Relaxed structures: Si0.9375Sn0.0625/Si on Ge(001)

Each layer is strained to the substrate's lattice, and an alloy is one quasirandom cell.

A superlattice of the two layers (Si94Sn2), relaxed in r2SCAN:
96
Lattice="7.9903 0 0 0 7.9903 0 0 0 31.9384" pbc="T T T"
Si 4.006 3.999 0.683
Si 7.978 3.996 0.693
Si 3.997 7.985 0.703
Si 7.987 7.988 0.712
Si 2.003 3.999 1.977
Si 5.986 3.998 2.033
Si 2.002 7.985 2.028
Si 5.986 7.985 2.038
Si 2.008 2.026 3.306
Si 1.999 5.961 3.327
Si 5.98 1.997 3.354
Si 5.988 5.991 3.373
Si 0.022 2.017 4.618
Si 3.97 2.016 4.676
Si 0.021 5.97 4.671
Si 3.97 5.971 4.682
Si 0.114 0.027 5.902
Si 3.873 -0.001 5.954
Si 0.004 3.961 6.005
Si 3.99 3.992 6.053
Si 1.968 0.023 7.353
Sn 6.012 0.022 7.367
Si 1.973 3.976 7.361
Si 6.017 3.966 7.368
Si 1.879 5.992 8.634
Si 1.99 2.005 8.74
Si 6.12 5.865 8.74
Si 5.993 2.117 8.846
Si 0.02 2.022 10.119
Si 3.972 2.028 10.127
Si 0.03 5.968 10.112
Sn 3.973 5.974 10.114
Si 0.003 0.005 11.428
Si 3.996 0.123 11.526
Si 0.035 3.991 11.475
Si 3.968 3.881 11.578
Si 1.98 0.026 12.804
Si 6.014 0.025 12.798
Si 6.016 3.974 12.809
Si 1.979 3.973 12.862
Si 1.998 6.006 14.127
Si 5.995 5.997 14.107
Si 1.969 1.987 14.174
Si 6.024 1.997 14.153
Si 4 5.999 15.443
Si 7.987 6 15.448
Si 4.001 1.993 15.452
Si 7.987 1.993 15.503
Si -0.001 4.007 16.787
Si 3.998 3.998 16.768
Si 4.001 7.989 16.778
Si 7.986 7.98 16.798
Si 2.002 4.001 18.099
Si 5.99 4.001 18.102
Si 2.003 7.986 18.103
Si 5.989 7.985 18.112
Si 2 1.999 19.418
Si 5.992 2 19.422
Si 2.003 5.992 19.428
Si 5.988 5.991 19.432
Si 0.001 1.999 20.741
Si 3.995 1.999 20.744
Si 0.001 5.992 20.745
Si 3.995 5.992 20.754
Si 0.001 0.001 22.065
Si 3.995 0.002 22.068
Si 0.001 3.995 22.066
Si 3.995 3.994 22.07
Si 1.997 0.001 23.388
Si 5.994 0.001 23.388
Si 1.997 3.994 23.388
Si 5.994 3.994 23.389
Si 1.997 1.998 24.709
Si 5.993 1.998 24.711
Si 1.998 5.992 24.708
Si 5.993 5.993 24.709
Si 0.001 1.998 26.031
Si 3.994 1.998 26.031
Si 0.001 5.992 26.03
Si 3.994 5.992 26.03
Si 0.002 0 27.349
Si 3.993 0 27.35
Si 0.001 3.994 27.353
Si 3.994 3.995 27.354
Si 1.996 0 28.675
Si 5.994 0 28.665
Si 1.996 3.994 28.677
Si 5.994 3.994 28.674
Si 1.996 1.996 30.001
Si 5.993 1.992 29.991
Si 1.995 5.994 29.997
Si 5.994 5.997 29.987
Si 4 1.993 31.316
Si 7.984 1.993 31.32
Si 4 5.996 31.307
Si 7.984 5.996 31.317
